Relaxed surfaces of HfTa2ON4 (Cmcm)

Miller indices refer to the conventional cell with roughly a = 4.0 Å, b = 10.2 Å, c = 10.4 Å. A slab's termination, or an adsorbate's site, needn't be the most stable one. Unless it was free, the lattice is the bulk crystal's, which may come from another functional.

A (110) slab (6 Hf, 24 N, 6 O and 12 Ta atoms), relaxed in r2SCAN:
48
Lattice="5.5511 0 0 0 10.6821 0 0 0 24.4063" pbc="T T F"
N 1.422 6.056 7.517
N 1.422 9.967 7.517
O 2.182 2.671 7.845
Hf 2.337 8.012 7.966
Ta 2.813 0.556 8.243
Ta 2.813 4.785 8.243
N 3.842 6.581 8.447
N 3.842 9.442 8.447
N 4.754 1.22 8.629
N 4.754 4.121 8.629
Ta 5.537 5.849 8.961
Ta 5.537 10.174 8.961
Hf 0.607 2.671 9.214
O 1.096 8.012 9.474
N 1.786 0.788 9.787
N 1.786 4.553 9.787
N 5.469 6.117 11.052
N 5.469 9.906 11.052
O 0.569 2.671 11.308
Hf 1.006 8.012 11.528
Ta 1.591 0.499 11.802
Ta 1.591 4.842 11.802
N 2.469 6.567 12.077
N 2.469 9.456 12.077
N 3.339 1.226 12.329
N 3.339 4.115 12.329
Ta 4.217 5.84 12.604
Ta 4.217 10.183 12.604
Hf 4.801 2.671 12.879
O 5.238 8.012 13.098
N 0.339 0.776 13.354
N 0.339 4.565 13.354
N 4.022 6.129 14.62
N 4.022 9.894 14.62
O 4.712 2.671 14.932
Hf 5.2 8.012 15.192
Ta 0.271 0.508 15.445
Ta 0.271 4.833 15.445
N 1.054 6.561 15.777
N 1.054 9.462 15.777
N 1.966 1.24 15.96
N 1.966 4.101 15.96
Ta 2.995 5.897 16.163
Ta 2.995 10.126 16.163
Hf 3.471 2.671 16.44
O 3.626 8.012 16.562
N 4.386 0.715 16.889
N 4.386 4.626 16.889

A (100) slab (12 Hf, 48 N, 12 O and 24 Ta atoms), relaxed in r2SCAN:
96
Lattice="10.4193 0 0 0 10.6821 0 0 0 24.5835" pbc="T T F"
N 0.449 1.088 7.05
N 9.986 6.429 7.05
O 8 2.99 7.395
N 2.936 4.479 7.386
O 2.435 8.331 7.395
N 7.499 9.82 7.386
Ta 9.154 0.277 7.644
N 3.095 0.771 7.554
Hf 1.923 2.58 7.563
Ta 8.84 4.737 7.637
Ta 1.281 5.618 7.644
N 7.34 6.112 7.554
Hf 8.512 7.921 7.563
Ta 1.595 10.079 7.637
N 0.329 3.99 7.903
N 10.106 9.331 7.903
Ta 3.808 4.777 9.238
Ta 6.627 10.118 9.238
Ta 3.879 0.55 9.346
N 5.745 1.191 9.262
Hf 7.244 2.683 9.269
N 5.646 4.112 9.288
Ta 6.556 5.891 9.346
N 4.69 6.532 9.262
Hf 3.191 8.024 9.269
N 4.789 9.453 9.288
N 8.532 0.846 9.374
O 2.716 2.647 9.408
N 1.903 6.188 9.374
O 7.72 7.988 9.408
N 8.416 4.599 9.492
N 2.019 9.94 9.492
N 3.191 4.579 11.211
N 7.244 9.92 11.211
Ta 9.07 0.535 11.331
N 3.227 0.826 11.312
Hf 2.014 2.69 11.349
O 7.94 2.708 11.264
Ta 1.366 5.876 11.331
N 7.208 6.167 11.312
O 2.495 8.049 11.264
Hf 8.421 8.031 11.349
N 0.475 1.242 11.369
N 0.442 4.139 11.379
Ta 9.041 4.849 11.408
N 9.961 6.583 11.369
N 9.993 9.48 11.379
Ta 1.394 10.19 11.408
N 5.684 1.242 13.148
N 5.652 4.139 13.138
Ta 3.831 4.849 13.11
N 4.751 6.583 13.148
N 4.783 9.48 13.138
Ta 6.604 10.19 13.11
Ta 3.86 0.535 13.187
N 8.437 0.826 13.206
Hf 7.224 2.69 13.169
Ta 6.575 5.876 13.187
N 1.998 6.167 13.206
Hf 3.211 8.031 13.169
O 2.73 2.708 13.254
N 8.401 4.579 13.306
O 7.705 8.049 13.254
N 2.034 9.92 13.306
N 3.206 4.599 15.026
N 7.229 9.94 15.026
N 3.323 0.846 15.144
O 7.925 2.647 15.11
N 7.112 6.188 15.144
O 2.51 7.988 15.11
Ta 9.089 0.55 15.172
Hf 2.034 2.683 15.249
N 0.436 4.112 15.229
Ta 1.346 5.891 15.172
Hf 8.401 8.024 15.249
N 9.999 9.453 15.229
N 0.535 1.191 15.255
Ta 9.018 4.777 15.28
N 9.9 6.532 15.255
Ta 1.417 10.118 15.28
N 5.539 3.99 16.614
N 4.896 9.331 16.614
Ta 3.944 0.277 16.874
Ta 3.63 4.737 16.88
Ta 6.491 5.618 16.874
Ta 6.805 10.079 16.88
N 8.305 0.771 16.964
Hf 7.132 2.58 16.955
N 2.13 6.112 16.964
Hf 3.303 7.921 16.955
O 2.791 2.99 17.122
N 8.146 4.479 17.132
O 7.645 8.331 17.122
N 2.289 9.82 17.132
N 5.658 1.088 17.467
N 4.777 6.429 17.467
